Relaxed structures from a DFT study of B on C's site at the Si core of the basal 90° Shockley partial in SiC (P63mc)

They can include metastable forms and reference structures, such as a clean host or a free molecule. Learned potentials proposed many of the starting structures, and made any amorphous part.

The defect in the dipole's cell (BC447Si448, charge -1), relaxed in r2SCAN:
896
Lattice="19.5527 -20.1928 -1.5565 17.7566 20.1928 1.5522 0 0 12.3107" pbc="T T T"
Si 8.972 -2.386 -0.185
C 8.887 -5.503 -0.064
C 17.588 -17.96 -0.033
Si 19.376 -17.341 -0.023
C 19.461 -15.448 -0.02
Si 15.955 -14.777 -0.027
Si 21.248 -14.825 -0.018
C 15.981 -12.89 -0.02
C 21.286 -12.924 -0.016
Si 14.214 -12.262 -0.019
Si 19.515 -12.288 -0.016
Si 24.854 -12.313 -0.02
C 14.207 -10.391 -0.016
C 19.52 -10.397 -0.012
C 24.863 -10.405 -0.012
Si 12.43 -9.785 -0.017
Si 17.742 -9.763 -0.012
Si 23.079 -9.764 -0.01
Si 28.431 -9.759 -0.014
C 12.41 -7.911 -0.02
C 17.716 -7.872 -0.008
C 23.065 -7.859 -0.003
C 28.436 -7.833 -0.005
Si 8.881 -7.353 -0.036
Si 14.169 -7.279 -0.011
Si 19.486 -7.243 -0.004
Si 24.845 -7.214 -0.001
Si 30.223 -7.189 -0.013
C 14.127 -5.402 -0.005
C 19.429 -5.354 0.003
C 24.806 -5.318 0.007
C 30.242 -5.266 -0.016
Si 10.642 -4.886 -0.018
Si 5.406 -4.814 -0.024
Si 15.872 -4.747 0.001
Si 21.195 -4.712 0.006
Si 26.591 -4.655 0.014
Si 32.07 -4.679 -0.017
C 10.651 -3.054 -0.006
C 5.489 -2.927 -0.022
C 15.771 -2.856 0.012
C 21.08 -2.819 0.012
C 26.505 -2.773 0.038
C 32.156 -2.782 -0.03
Si 13.988 -2.253 0.011
Si 3.788 -2.24 0.004
Si 19.266 -2.202 0.013
Si 24.654 -2.142 0.034
Si 30.366 -2.077 -0.049
C 13.786 -0.365 0.035
C 19.061 -0.317 0.018
C 36.017 -0.3 -0.026
Si 17.249 0.31 0.025
Si 22.573 0.34 0.035
C 4.055 -0.347 0.063
C 24.368 -0.265 0.05
Si 5.932 0.242 0.117
Si 11.993 0.23 0.075
Si 27.771 0.581 0.185
Si 9.407 0.205 1.202
Si 29.93 0.548 1.252
C 8.07 -3.029 1.362
C 8.971 2.096 1.413
C 20.236 -17.98 1.52
C 22.124 -15.468 1.523
C 16.812 -15.427 1.512
Si 23.923 -14.854 1.518
Si 18.588 -14.808 1.517
C 13.332 -12.869 1.518
C 18.627 -12.911 1.522
C 23.955 -12.944 1.52
Si 16.861 -12.276 1.521
Si 22.179 -12.3 1.524
C 11.55 -10.404 1.523
C 16.861 -10.393 1.525
C 22.188 -10.403 1.528
C 27.538 -10.412 1.524
Si 9.772 -9.807 1.521
Si 15.085 -9.771 1.525
Si 20.406 -9.765 1.529
Si 25.757 -9.76 1.528
C 9.763 -7.941 1.51
C 15.061 -7.888 1.526
C 20.384 -7.867 1.535
C 25.753 -7.844 1.536
Si 11.528 -7.323 1.525
Si 16.822 -7.254 1.532
Si 22.159 -7.234 1.537
Si 27.538 -7.187 1.538
C 6.254 -5.457 1.513
C 11.506 -5.461 1.53
C 16.768 -5.37 1.539
C 22.106 -5.342 1.545
Si 8.027 -4.878 1.456
Si 13.239 -4.785 1.533
Si 18.523 -4.727 1.543
Si 23.881 -4.693 1.55
Si 29.332 -4.601 1.522
C 2.886 -2.872 1.535
C 13.166 -2.894 1.548
C 29.343 -2.664 1.5
Si 6.371 -2.359 1.523
Si 11.395 -2.309 1.529
Si 33.103 -2.162 1.507
C 1.346 -0.317 1.538
C 33.374 -0.273 1.474
Si 35.167 0.341 1.507
C 3.357 2.192 1.543
C 30.124 2.395 1.502
Si 5.185 2.795 1.54
Si 10.757 2.758 1.517
Si 31.888 2.936 1.506
C 5.253 4.695 1.532
C 10.692 4.661 1.533
C 16.073 4.713 1.55
C 31.945 4.816 1.52
Si 7.06 5.307 1.508
Si 12.474 5.318 1.543
Si 28.433 5.468 1.533
C 7.079 7.227 1.527
C 12.446 7.229 1.543
C 17.801 7.249 1.548
C 23.125 7.271 1.549
C 28.429 7.334 1.535
Si 10.656 7.857 1.539
Si 16.016 7.871 1.546
Si 21.348 7.879 1.548
Si 26.653 7.915 1.544
C 10.657 9.774 1.542
C 16.006 9.766 1.544
C 21.33 9.76 1.544
C 26.644 9.778 1.536
Si 14.228 10.407 1.544
Si 19.559 10.393 1.544
Si 24.867 10.381 1.54
C 24.864 12.25 1.534
C 14.247 12.314 1.545
C 19.57 12.285 1.542
Si 16.036 12.932 1.543
Si 21.345 12.896 1.54
C 16.09 14.826 1.543
C 21.387 14.779 1.539
Si 17.886 15.45 1.543
C 18.002 17.346 1.546
Si 16.251 17.997 1.539
C 27.526 -5.274 1.551
C 18.409 -2.834 1.551
C 23.765 -2.799 1.561
Si 16.61 -2.216 1.553
Si 21.938 -2.185 1.557
Si 27.402 -2.107 1.595
C 11.156 -0.419 1.596
C 16.394 -0.331 1.571
C 21.702 -0.303 1.559
Si 3.153 0.301 1.559
Si 14.574 0.286 1.591
Si 19.907 0.322 1.557
Si 25.204 0.382 1.631
C 14.387 2.179 1.557
C 19.737 2.216 1.558
C 24.985 2.282 1.584
Si 16.161 2.821 1.555
Si 21.489 2.852 1.561
Si 26.701 2.96 1.595
C 21.406 4.741 1.556
C 26.678 4.837 1.567
Si 17.845 5.353 1.551
Si 23.162 5.385 1.558
C 6.746 -0.524 1.754
B 27.066 -0.214 1.785
C 8.278 -0.528 2.469
Si 8.807 -2.358 2.905
C 30.697 -0.195 2.866
C 17.573 -17.961 3.043
Si 8.881 -7.341 3.044
C 8.876 -5.479 3.019
C 32.133 -2.77 3.048
Si 30.332 -2.064 3.012
Si 32.499 0.379 2.977
C 32.708 2.269 3.041
Si 7.945 2.719 2.97
C 7.958 4.641 3.025
Si 19.366 -17.342 3.054
C 19.456 -15.449 3.057
Si 15.951 -14.78 3.053
Si 21.243 -14.826 3.06
C 15.98 -12.894 3.059
C 21.283 -12.924 3.062
Si 14.211 -12.272 3.06
Si 19.512 -12.289 3.062
Si 24.856 -12.316 3.058
C 14.208 -10.398 3.063
C 19.519 -10.398 3.067
C 24.864 -10.407 3.066
Si 12.432 -9.791 3.061
Si 17.741 -9.765 3.066
Si 23.079 -9.765 3.068
Si 28.431 -9.759 3.065
C 12.417 -7.922 3.058
C 17.715 -7.873 3.071
C 23.063 -7.861 3.075
C 28.435 -7.833 3.075
Si 14.171 -7.28 3.064
Si 19.484 -7.244 3.074
Si 24.844 -7.217 3.077
Si 30.221 -7.187 3.067
C 14.13 -5.403 3.068
C 19.427 -5.355 3.082
C 24.801 -5.323 3.088
C 30.235 -5.261 3.066
Si 5.407 -4.82 3.062
Si 10.615 -4.83 3.05
Si 15.871 -4.744 3.078
Si 21.192 -4.714 3.086
Si 26.584 -4.657 3.104
Si 32.059 -4.671 3.059
C 5.494 -2.942 3.07
C 10.573 -2.935 3.059
C 15.768 -2.851 3.089
C 21.073 -2.822 3.096
C 26.486 -2.776 3.14
Si 3.783 -2.249 3.074
Si 13.979 -2.246 3.093
Si 19.262 -2.201 3.093
Si 24.632 -2.148 3.105
C 3.974 -0.351 3.101
C 13.701 -0.364 3.148
C 19.048 -0.316 3.092
C 24.29 -0.278 3.126
C 36.003 -0.299 3.056
Si 5.767 0.239 3.141
Si 0.504 0.321 3.08
Si 17.252 0.31 3.099
Si 22.52 0.339 3.109
C 6.072 2.129 3.063
C 11.666 2.121 3.089
C 17.076 2.204 3.093
C 22.366 2.235 3.104
Si 2.49 2.829 3.084
Si 13.458 2.784 3.095
Si 18.835 2.839 3.093
Si 24.106 2.886 3.109
Si 34.485 2.874 3.053
Si 29.29 3.017 3.067
C 13.381 4.683 3.085
C 18.747 4.727 3.09
C 24.045 4.773 3.101
C 29.312 4.871 3.066
Si 9.762 5.28 3.066
Si 15.162 5.336 3.089
Si 20.51 5.366 3.091
Si 25.794 5.432 3.1
Si 31.079 5.449 3.063
C 9.76 7.208 3.076
C 15.124 7.24 3.085
C 20.467 7.257 3.087
C 25.774 7.306 3.086
Si 7.979 7.862 3.07
Si 13.335 7.864 3.084
Si 18.687 7.875 3.086
Si 23.999 7.895 3.086
Si 29.313 7.924 3.074
C 13.33 9.771 3.083
C 18.673 9.764 3.083
C 23.984 9.766 3.079
Si 11.55 10.427 3.081
Si 16.899 10.4 3.082
Si 22.212 10.386 3.081
C 16.916 12.299 3.081
C 22.215 12.268 3.078
C 11.562 12.352 3.084
Si 18.697 12.917 3.081
Si 23.989 12.866 3.072
Si 13.359 12.961 3.082
C 18.75 14.807 3.081
C 13.4 14.861 3.081
Si 20.535 15.426 3.08
Si 15.212 15.473 3.079
C 15.319 17.37 3.076
Si 18.908 17.979 3.085
Si 11.823 0.221 3.191
C 27.555 2.416 3.164
Si 27.751 0.561 3.46
Si 8.341 0.213 4.292
Si 29.902 0.541 4.397
C 8.056 -3.007 4.495
C 33.316 -0.269 4.545
C 8.799 2.081 4.502
C 20.232 -17.979 4.591
C 22.123 -15.467 4.597
C 16.808 -15.432 4.591
Si 23.922 -14.852 4.593
Si 18.586 -14.81 4.596
C 13.326 -12.885 4.597
C 18.625 -12.913 4.601
C 23.955 -12.943 4.596
Si 16.858 -12.28 4.6
Si 22.179 -12.3 4.601
C 11.551 -10.406 4.599
C 16.86 -10.396 4.604
C 22.188 -10.401 4.607
C 27.538 -10.413 4.601
Si 9.773 -9.808 4.595
Si 15.085 -9.771 4.602
Si 20.407 -9.765 4.606
Si 25.758 -9.759 4.606
C 9.764 -7.943 4.582
C 15.06 -7.887 4.604
C 20.385 -7.866 4.613
C 25.754 -7.841 4.615
Si 11.527 -7.32 4.588
Si 16.821 -7.254 4.609
Si 22.161 -7.231 4.615
Si 27.539 -7.186 4.62
C 6.255 -5.464 4.595
C 11.505 -5.455 4.583
C 16.767 -5.369 4.617
C 22.109 -5.338 4.626
C 27.525 -5.267 4.638
Si 8.018 -4.869 4.555
Si 13.246 -4.795 4.607
Si 18.522 -4.726 4.622
Si 23.885 -4.686 4.632
Si 29.318 -4.593 4.6
C 2.888 -2.866 4.614
C 13.18 -2.915 4.62
C 18.408 -2.833 4.632
C 29.305 -2.619 4.585
Si 11.414 -2.363 4.63
Si 6.375 -2.3 4.606
Si 16.611 -2.216 4.63
Si 21.93 -2.18 4.64
Si 33.095 -2.162 4.577
C 1.361 -0.318 4.626
C 16.407 -0.329 4.638
C 21.655 -0.301 4.635
Si 14.599 0.288 4.649
Si 19.879 0.323 4.635
Si 35.135 0.341 4.581
C 3.371 2.186 4.626
C 14.403 2.182 4.63
C 19.724 2.217 4.634
C 30.137 2.386 4.588
Si 10.688 2.685 4.601
Si 5.205 2.78 4.623
Si 16.168 2.824 4.631
Si 21.474 2.857 4.634
Si 31.885 2.935 4.587
C 10.659 4.62 4.612
C 5.26 4.684 4.612
C 16.077 4.714 4.627
C 21.4 4.745 4.632
C 31.943 4.812 4.6
Si 7.067 5.293 4.587
Si 12.457 5.298 4.62
Si 17.848 5.354 4.629
Si 23.153 5.399 4.628
Si 28.43 5.451 4.617
C 7.082 7.219 4.604
C 12.438 7.218 4.62
C 17.802 7.25 4.625
C 23.12 7.28 4.624
C 28.429 7.321 4.615
Si 10.654 7.857 4.615
Si 16.017 7.871 4.623
Si 21.345 7.883 4.625
Si 26.653 7.911 4.622
C 10.657 9.775 4.618
C 16.007 9.767 4.621
C 21.328 9.762 4.621
C 26.644 9.775 4.613
Si 14.228 10.41 4.62
Si 19.558 10.394 4.621
Si 24.868 10.381 4.616
C 14.247 12.317 4.619
C 19.569 12.285 4.62
C 24.865 12.253 4.61
Si 16.036 12.935 4.619
Si 21.345 12.895 4.618
C 16.088 14.829 4.618
C 21.386 14.777 4.617
Si 17.885 15.452 4.619
C 17.998 17.35 4.622
Si 16.244 17.999 4.614
C 23.77 -2.793 4.652
Si 27.338 -2.065 4.675
C 6.595 -0.404 4.683
Si 3.18 0.296 4.657
Si 25.082 0.364 4.667
C 24.966 2.273 4.66
Si 26.679 2.976 4.678
C 26.665 4.841 4.651
C 11.027 -0.533 4.84
C 26.849 -0.234 4.875
C 9.483 -0.554 5.514
Si 8.973 -2.386 5.97
C 30.629 -0.21 6.012
C 17.584 -17.963 6.118
Si 19.373 -17.343 6.13
C 19.46 -15.449 6.134
Si 15.943 -14.792 6.13
Si 21.247 -14.826 6.137
C 15.973 -12.901 6.136
C 21.285 -12.924 6.14
Si 14.208 -12.271 6.134
Si 19.514 -12.289 6.139
Si 24.854 -12.313 6.135
C 14.206 -10.396 6.138
C 19.52 -10.398 6.144
C 24.864 -10.404 6.144
Si 12.43 -9.785 6.137
Si 17.742 -9.764 6.142
Si 23.082 -9.76 6.146
Si 28.432 -9.763 6.142
C 12.41 -7.911 6.135
C 17.716 -7.872 6.148
Si 8.881 -7.354 6.119
Si 14.169 -7.279 6.143
Si 30.227 -7.2 6.135
C 8.887 -5.504 6.091
C 30.25 -5.284 6.125
Si 10.642 -4.886 6.137
Si 5.406 -4.814 6.131
Si 32.068 -4.68 6.132
C 10.651 -3.054 6.149
C 5.489 -2.928 6.133
C 32.149 -2.777 6.118
Si 30.355 -2.1 6.096
C 35.999 -0.3 6.115
Si 0.493 0.322 6.146
Si 32.478 0.376 6.08
C 11.694 2.122 6.145
C 32.699 2.262 6.126
Si 7.956 2.722 6.089
Si 34.48 2.869 6.136
C 7.962 4.644 6.125
Si 9.763 5.284 6.146
Si 31.066 5.427 6.143
Si 7.979 7.862 6.147
C 15.313 17.374 6.149
C 23.07 -7.852 6.153
C 28.439 -7.839 6.151
Si 19.485 -7.242 6.152
Si 24.853 -7.205 6.156
C 14.127 -5.402 6.15
C 19.427 -5.354 6.16
C 24.819 -5.299 6.17
Si 15.872 -4.746 6.156
Si 21.192 -4.711 6.166
Si 26.609 -4.625 6.194
C 15.772 -2.854 6.168
C 21.07 -2.817 6.179
Si 13.988 -2.252 6.166
Si 3.788 -2.24 6.159
Si 19.259 -2.199 6.175
Si 24.628 -2.126 6.203
C 13.787 -0.364 6.192
C 4.057 -0.348 6.217
C 19.045 -0.314 6.186
C 24.216 -0.27 6.177
Si 11.994 0.23 6.231
Si 17.241 0.311 6.186
Si 22.479 0.343 6.174
C 6.103 2.138 6.179
C 17.073 2.204 6.176
C 22.35 2.241 6.175
C 27.516 2.354 6.23
Si 2.486 2.831 6.157
Si 13.471 2.796 6.16
Si 18.834 2.838 6.176
Si 24.074 2.926 6.173
Si 29.268 2.944 6.15
C 13.387 4.689 6.16
C 18.747 4.727 6.171
C 24.033 4.799 6.168
C 29.298 4.822 6.152
Si 15.166 5.339 6.164
Si 20.51 5.367 6.171
Si 25.787 5.443 6.179
C 9.761 7.211 6.153
C 15.126 7.242 6.162
C 20.467 7.258 6.166
C 25.771 7.312 6.165
Si 13.336 7.863 6.158
Si 18.687 7.876 6.164
Si 23.996 7.897 6.164
Si 29.312 7.923 6.151
C 13.332 9.769 6.157
C 18.672 9.764 6.161
C 23.983 9.767 6.157
Si 11.552 10.422 6.156
Si 16.898 10.4 6.16
Si 22.211 10.386 6.159
C 11.566 12.342 6.155
C 16.915 12.3 6.158
C 22.215 12.267 6.156
Si 18.697 12.918 6.158
Si 23.989 12.863 6.151
Si 13.36 12.96 6.156
C 18.749 14.809 6.157
C 13.402 14.861 6.152
Si 20.535 15.429 6.158
Si 15.21 15.475 6.154
Si 18.909 17.98 6.164
C 26.549 -2.697 6.261
Si 5.933 0.241 6.272
Si 27.154 0.538 6.552
Si 9.407 0.205 7.358
C 8.07 -3.029 7.517
Si 8.027 -4.878 7.611
C 33.361 -0.275 7.611
Si 35.16 0.338 7.65
Si 29.936 0.396 7.629
Si 25.082 0.53 7.62
C 8.972 2.095 7.568
C 20.24 -17.98 7.672
C 22.125 -15.468 7.677
C 16.815 -15.428 7.667
Si 23.923 -14.853 7.673
Si 18.59 -14.807 7.671
C 13.33 -12.873 7.674
C 18.627 -12.911 7.676
C 23.956 -12.943 7.675
Si 16.86 -12.278 7.674
Si 22.18 -12.298 7.678
C 11.551 -10.402 7.676
C 16.86 -10.394 7.678
C 22.19 -10.399 7.684
C 27.539 -10.414 7.679
Si 9.772 -9.805 7.677
Si 15.085 -9.771 7.677
Si 20.408 -9.763 7.683
Si 25.759 -9.758 7.683
C 9.763 -7.94 7.665
C 15.061 -7.888 7.68
C 20.387 -7.865 7.69
C 25.759 -7.839 7.692
Si 11.528 -7.322 7.68
Si 16.821 -7.254 7.686
Si 22.163 -7.229 7.693
Si 27.546 -7.191 7.693
C 6.254 -5.457 7.668
C 11.506 -5.461 7.685
C 16.767 -5.37 7.694
C 22.111 -5.336 7.702
C 27.551 -5.274 7.706
Si 13.239 -4.784 7.688
Si 18.522 -4.726 7.7
Si 23.886 -4.68 7.709
Si 29.377 -4.652 7.681
C 2.885 -2.872 7.689
C 13.166 -2.893 7.703
C 18.406 -2.833 7.712
C 23.767 -2.788 7.728
C 29.45 -2.758 7.672
Si 6.371 -2.359 7.678
Si 11.395 -2.309 7.685
Si 16.608 -2.216 7.712
Si 21.934 -2.179 7.72
Si 33.108 -2.166 7.659
C 1.346 -0.318 7.685
C 16.393 -0.33 7.734
C 21.694 -0.296 7.735
Si 3.153 0.301 7.71
Si 19.899 0.325 7.727
C 3.357 2.192 7.696
C 14.387 2.18 7.714
C 19.733 2.218 7.717
C 30.093 2.293 7.684
C 24.916 2.388 7.729
Si 5.185 2.795 7.694
Si 10.757 2.758 7.673
Si 16.162 2.822 7.713
Si 21.481 2.858 7.719
Si 31.864 2.898 7.673
C 5.253 4.695 7.687
C 10.692 4.661 7.688
C 16.074 4.713 7.706
C 21.403 4.744 7.714
C 31.927 4.786 7.681
C 26.67 4.852 7.725
Si 7.06 5.306 7.663
Si 12.474 5.318 7.698
Si 17.846 5.353 7.708
Si 23.155 5.397 7.716
Si 28.431 5.461 7.689
C 7.079 7.227 7.682
C 12.446 7.228 7.698
C 17.802 7.25 7.704
C 23.121 7.279 7.706
C 28.429 7.328 7.688
Si 10.657 7.856 7.693
Si 16.016 7.871 7.702
Si 21.346 7.882 7.705
Si 26.653 7.918 7.699
C 10.659 9.774 7.696
C 16.006 9.767 7.699
C 21.329 9.762 7.699
C 26.645 9.78 7.691
Si 14.228 10.408 7.697
Si 19.558 10.394 7.699
Si 24.867 10.38 7.695
C 24.864 12.249 7.689
C 14.246 12.315 7.695
C 19.57 12.286 7.697
Si 16.035 12.934 7.696
Si 21.345 12.897 7.695
C 16.087 14.829 7.693
C 21.386 14.779 7.694
Si 17.884 15.451 7.696
C 17.996 17.348 7.698
Si 16.243 17.998 7.687
Si 27.655 -2.095 7.758
C 11.156 -0.419 7.751
Si 14.574 0.286 7.75
Si 26.67 2.993 7.757
C 6.746 -0.524 7.909
C 28.177 -0.246 7.866
C 8.278 -0.528 8.625
Si 8.806 -2.358 9.06
C 30.835 -0.24 9.117
Si 7.945 2.719 9.126
C 17.591 -17.96 9.197
Si 19.376 -17.339 9.208
C 19.461 -15.446 9.211
Si 15.961 -14.773 9.207
Si 21.247 -14.824 9.214
C 15.984 -12.888 9.214
C 21.285 -12.923 9.216
Si 14.215 -12.265 9.212
Si 19.514 -12.287 9.216
Si 24.856 -12.315 9.213
C 14.209 -10.394 9.216
C 19.52 -10.396 9.221
C 24.866 -10.405 9.221
Si 12.432 -9.789 9.215
Si 17.742 -9.764 9.22
Si 23.083 -9.76 9.223
Si 28.432 -9.762 9.22
C 12.416 -7.921 9.213
C 17.716 -7.872 9.225
C 23.072 -7.851 9.23
C 28.44 -7.838 9.229
Si 8.88 -7.34 9.2
Si 14.171 -7.28 9.219
Si 19.485 -7.242 9.229
Si 24.855 -7.204 9.232
Si 30.23 -7.201 9.229
C 8.876 -5.479 9.174
C 14.129 -5.403 9.223
C 19.428 -5.354 9.237
C 24.826 -5.297 9.239
C 30.257 -5.286 9.234
Si 5.406 -4.82 9.217
Si 10.615 -4.83 9.206
Si 15.87 -4.745 9.234
Si 21.194 -4.711 9.242
Si 32.081 -4.69 9.221
Si 26.618 -4.624 9.236
C 5.494 -2.942 9.224
C 10.573 -2.935 9.214
C 15.766 -2.852 9.246
C 32.181 -2.796 9.217
C 26.572 -2.692 9.238
Si 3.782 -2.249 9.229
Si 13.978 -2.246 9.249
Si 24.683 -2.122 9.233
Si 30.409 -2.1 9.203
C 36.017 -0.301 9.196
C 24.435 -0.238 9.23
Si 0.511 0.321 9.227
Si 32.577 0.365 9.17
C 6.072 2.13 9.218
C 11.666 2.121 9.245
C 32.724 2.262 9.203
Si 2.492 2.829 9.237
Si 34.495 2.874 9.21
Si 29.291 3.005 9.224
C 7.958 4.641 9.181
C 13.381 4.683 9.241
C 18.749 4.728 9.249
C 29.309 4.861 9.22
Si 9.762 5.28 9.221
Si 15.163 5.336 9.245
Si 31.077 5.444 9.221
C 9.761 7.209 9.231
C 15.125 7.24 9.241
C 20.468 7.258 9.245
C 25.772 7.317 9.241
Si 7.979 7.862 9.225
Si 13.336 7.864 9.239
Si 18.688 7.876 9.242
Si 23.996 7.899 9.244
Si 29.314 7.927 9.226
C 13.332 9.77 9.237
C 18.672 9.764 9.238
C 23.982 9.768 9.236
Si 11.552 10.423 9.236
Si 16.898 10.4 9.237
Si 22.211 10.387 9.237
C 11.565 12.347 9.237
C 16.915 12.299 9.235
C 22.215 12.269 9.234
Si 18.696 12.918 9.235
Si 23.988 12.866 9.227
Si 13.361 12.958 9.234
C 18.749 14.808 9.234
C 13.404 14.857 9.23
Si 20.535 15.426 9.234
Si 15.214 15.472 9.233
C 15.322 17.37 9.228
Si 18.906 17.979 9.237
C 21.073 -2.819 9.255
Si 19.263 -2.201 9.252
C 3.973 -0.351 9.255
C 13.699 -0.364 9.305
C 19.059 -0.316 9.262
Si 5.766 0.239 9.295
Si 11.822 0.221 9.347
Si 17.257 0.311 9.262
Si 22.583 0.353 9.252
C 17.08 2.204 9.252
C 22.369 2.241 9.262
C 27.546 2.377 9.291
Si 13.458 2.784 9.252
Si 18.839 2.839 9.254
Si 24.089 2.922 9.283
C 24.04 4.798 9.267
Si 20.512 5.367 9.252
Si 25.789 5.45 9.258
Si 27.913 0.557 9.551
Si 8.34 0.213 10.447
Si 30.012 0.556 10.603
C 20.237 -17.978 10.749
C 16.819 -15.424 10.746
Si 23.923 -14.852 10.748
C 9.764 -7.942 10.738
Si 11.526 -7.32 10.744
C 11.504 -5.455 10.739
Si 8.018 -4.868 10.71
C 8.056 -3.007 10.651
C 29.337 -2.624 10.744
Si 33.127 -2.167 10.745
C 33.41 -0.278 10.706
Si 35.185 0.34 10.737
C 8.799 2.081 10.657
C 30.165 2.415 10.748
Si 31.912 2.949 10.746
Si 7.067 5.293 10.742
C 22.124 -15.466 10.752
Si 18.593 -14.806 10.751
C 13.334 -12.863 10.751
C 18.629 -12.91 10.755
C 23.955 -12.942 10.751
Si 16.863 -12.273 10.754
Si 22.18 -12.298 10.755
C 11.551 -10.402 10.754
C 16.861 -10.391 10.758
C 22.189 -10.4 10.76
C 27.539 -10.413 10.756
Si 9.773 -9.806 10.752
Si 15.085 -9.768 10.756
Si 20.407 -9.763 10.761
Si 25.759 -9.759 10.76
C 15.06 -7.885 10.759
C 20.387 -7.864 10.767
C 25.756 -7.84 10.769
Si 16.821 -7.254 10.764
Si 22.164 -7.229 10.77
Si 27.542 -7.185 10.767
C 6.255 -5.463 10.75
C 16.767 -5.37 10.771
C 22.116 -5.334 10.777
C 27.532 -5.264 10.776
Si 13.245 -4.796 10.763
Si 18.522 -4.727 10.777
Si 23.894 -4.678 10.779
Si 29.332 -4.597 10.759
C 2.889 -2.867 10.77
C 13.179 -2.916 10.775
C 18.407 -2.836 10.787
C 23.796 -2.776 10.78
Si 11.414 -2.363 10.785
Si 6.374 -2.3 10.761
Si 16.61 -2.217 10.786
Si 21.955 -2.181 10.786
Si 27.384 -2.075 10.833
C 6.593 -0.404 10.838
C 1.362 -0.317 10.781
C 16.407 -0.331 10.794
C 21.739 -0.298 10.793
Si 3.18 0.296 10.812
Si 14.599 0.288 10.805
Si 19.922 0.323 10.793
Si 25.206 0.385 10.831
C 3.372 2.187 10.781
C 14.403 2.181 10.786
C 19.739 2.216 10.794
C 24.991 2.28 10.806
Si 10.687 2.686 10.756
Si 5.205 2.78 10.778
Si 16.169 2.824 10.788
Si 21.489 2.853 10.802
Si 26.694 2.989 10.821
C 10.659 4.62 10.768
C 5.26 4.685 10.767
C 16.077 4.714 10.783
C 21.406 4.742 10.793
C 31.955 4.824 10.756
C 26.674 4.851 10.79
Si 12.457 5.298 10.775
Si 17.848 5.354 10.785
Si 23.158 5.398 10.801
Si 28.433 5.471 10.766
C 7.082 7.219 10.76
C 12.438 7.217 10.775
C 17.802 7.25 10.781
C 23.121 7.279 10.787
C 28.429 7.336 10.765
Si 10.655 7.857 10.771
Si 16.017 7.871 10.779
Si 21.346 7.882 10.783
Si 26.653 7.918 10.777
C 10.659 9.774 10.774
C 16.007 9.767 10.776
C 21.329 9.762 10.777
C 26.643 9.779 10.769
Si 14.229 10.409 10.775
Si 19.558 10.394 10.777
Si 24.868 10.383 10.773
C 14.247 12.315 10.774
C 19.569 12.285 10.774
C 24.865 12.255 10.766
Si 16.036 12.933 10.774
Si 21.344 12.896 10.773
C 16.09 14.827 10.772
C 21.385 14.777 10.772
Si 17.887 15.451 10.774
C 18.002 17.349 10.776
Si 16.25 17.997 10.768
C 26.983 -0.23 10.923
C 11.025 -0.533 10.995
C 9.482 -0.554 11.669
C 30.807 -0.223 12.132
Si 32.57 0.371 12.227
Si 7.956 2.722 12.245
Si 0.502 0.323 12.308
C 6.102 2.139 12.335
C 11.693 2.122 12.3
C 17.076 2.203 12.33
C 22.381 2.234 12.339
C 32.728 2.268 12.279
C 27.556 2.438 12.347
Si 2.489 2.832 12.313
Si 13.47 2.796 12.315
Si 18.838 2.837 12.331
Si 34.499 2.877 12.29
Si 29.293 3.03 12.284
C 7.962 4.644 12.28
C 13.386 4.689 12.316
C 18.748 4.726 12.326
C 24.051 4.772 12.333
C 29.316 4.884 12.297
Si 9.763 5.284 12.301
Si 15.165 5.34 12.319
Si 20.511 5.365 12.328
Si 25.798 5.434 12.336
Si 31.083 5.457 12.296
C 9.761 7.211 12.309
C 15.126 7.242 12.317
C 20.467 7.256 12.322
C 25.775 7.308 12.319
Si 7.979 7.862 12.303
Si 13.336 7.863 12.313
Si 18.688 7.875 12.32
Si 24 7.896 12.321
Si 29.315 7.928 12.306
C 13.333 9.769 12.313
C 18.673 9.764 12.316
C 23.984 9.766 12.313
Si 11.553 10.421 12.315
Si 16.898 10.4 12.315
Si 22.212 10.386 12.315
C 11.568 12.34 12.32
C 16.915 12.299 12.314
C 22.215 12.267 12.311
Si 18.697 12.918 12.314
Si 23.989 12.864 12.307
Si 13.363 12.955 12.316
C 18.75 14.808 12.313
C 13.41 14.852 12.316
Si 20.535 15.429 12.314
Si 15.218 15.469 12.314
C 15.334 17.364 12.311
Si 18.91 17.98 12.32
Si 24.121 2.884 12.351
